Relaxed crystal structures

Sr3Sb2O6 (R-3), relaxed in r2SCAN:
{"group": "R-3", "cell": {"a": 5.903, "c": 19.14}, "sites": [["Sr", "3a", 0, 0, 0], ["Sr", "6c", 0, 0, 0.1917], ["Sb", "6c", 0, 0, 0.3865], ["O", "18f", 0.2624, 0.3374, 0.0956]]}

Sr3Bi2O6 (R-3), relaxed in r2SCAN:
{"group": "R-3", "cell": {"a": 6.048, "c": 19.054}, "sites": [["Sr", "3a", 0, 0, 0], ["Sr", "6c", 0, 0, 0.1854], ["Bi", "6c", 0, 0, 0.3812], ["O", "18f", 0.2853, 0.3291, 0.092]]}

Sr3As2O6 (R-3), relaxed in r2SCAN:
{"group": "R-3", "cell": {"a": 5.656, "c": 19.041}, "sites": [["Sr", "3a", 0, 0, 0], ["Sr", "6c", 0, 0, 0.1978], ["As", "6c", 0, 0, 0.3904], ["O", "18f", 0.2443, 0.3498, 0.0957]]}

Sr6O5S (C2/m), relaxed in r2SCAN:
{"group": "C2/m", "cell": {"a": 6.533, "b": 11.309, "c": 6.506, "beta": 109.61}, "sites": [["S", "2a", 0, 0, 0], ["O", "2d", 0, 0.5, 0.5], ["O", "4g", 0, 0.3316, 0], ["O", "4h", 0, 0.1671, 0.5], ["Sr", "4i", 0.264, 0, 0.7281], ["Sr", "8j", 0.232, 0.3204, 0.7461]]}

Sr3As2O6 (R3c), relaxed in r2SCAN:
{"group": "R3c", "cell": {"a": 9.435, "c": 13.987}, "sites": [["Sr", "18b", 0.3502, -0.0154, 0.25], ["As", "6a", 0, 0, 0.1923], ["As", "6a", 0, 0, 0.9457], ["O", "18b", 0.172, 0.0081, 0.1333], ["O", "18b", 0.8165, 0.982, 0.8951]]}

Sr4PtO6 (Cmce), relaxed in r2SCAN:
{"group": "Cmce", "cell": {"a": 10.35, "b": 9.419, "c": 6.778}, "sites": [["Pt", "4a", 0, 0, 0], ["Sr", "8e", 0.25, 0.9084, 0.25], ["Sr", "8f", 0, 0.1835, 0.3817], ["O", "8f", 0, 0.9263, 0.2851], ["O", "16g", 0.1448, 0.14, 0.0795]]}

Sr2PtO4 (Pbam), relaxed in r2SCAN:
{"group": "Pbam", "cell": {"a": 6.072, "b": 9.904, "c": 3.323}, "sites": [["Pt", "2a", 0, 0, 0], ["Sr", "4h", 0.0761, 0.3193, 0.5], ["O", "4h", 0.1957, 0.0498, 0.5], ["O", "4g", 0.3687, 0.3106, 0]]}
